Crystal record: Sc2Cu3Zn (P-3m1)

This crystal was derived from Sc2Ir3Zn (P-3m1; itself a constructed crystal) by replacing Ir by Cu.

The geometry is from r2SCAN (500 eV cutoff) under symmetry constraints. Values from the hybrid HSE06 follow a separate relaxation.

Computing times, on virtual CPUs of a shared AMD EPYC server
Method | k-points | One run
r2SCAN | 9×9×7 | 36 s on 1 CPU
r2SCAN+SOC | 9×9×7 | 67 s on 1 CPU
HSE06 | 7×7×6 | 31 s on 4 CPUs
HISS+SOC | 7×7×6 | 84 s on 12 CPUs
One run is the wall time to compute the 6-atom cell from scratch, at fixed geometry with those k-points, plus any analysis of its bands, orbitals and charges, which differs between methods.

The plasma energy is the unscreened one, from the bands' slopes on the Fermi surface, which was sampled on a fine grid of its own, and not on the k-mesh. It is not the plasmon's energy, which is shifted by transitions between bands. Among metals that have been measured, Drude fits to optical data mostly come within 10% of such values for simple and noble metals. They are up to about 40% lower for transition metals and their compounds, and lower still for strongly correlated ones. The mean over directions is a root mean square. The product ρλ of resistivity and mean free path follows from the Fermi surface alone, which was sampled on a fine grid of its own, and not on the k-mesh. It assumes one mean free path λ for all electrons, and gives neither ρ nor λ by itself. The smaller it is, the less resistivity a thin film's or wire's surfaces add. As a guide to real films it is rough: among metals that have been measured, fits to resistivity against thickness match it for some, and are larger for most, at times tenfold. The mean over directions is a harmonic one. HSE06 tends to make a metal's bands too wide and its moments too large, so a GGA is often nearer to measurement.

The crystal is trigonal (P-3m1). Its primitive cell in POSCAR format:
Sc2Cu3Zn
1.0
4.4182 0 0
-2.2091 3.8262 0
0 0 5.4528
Sc Zn Cu
2 1 3
Direct
0.3333 0.6667 0.196
0.6667 0.3333 0.804
0 0 0.5
0 0 0
0.3333 0.6667 0.6856
0.6667 0.3333 0.3144

Formation energy (eV/atom): r2SCAN gives −0.247, HSE06 gives −0.240
Volume per atom (Å³): r2SCAN gives 15.36, HSE06 gives 15.90
Drude plasma energy (mean over directions), in eV: r2SCAN gives 4.92
Resistivity times mean free path, ρλ (mean over directions), in 10⁻¹⁶ Ω m²: r2SCAN gives 9.9

It has no band gap in r2SCAN. It has none in HSE06 or HISS+SOC either.

At 0 K, PBEsol in a DFT program finds an imaginary vibration in a supercell of 192 atoms, which may only come from too few k-points, though HSE06 finds no imaginary vibration at the zone centre.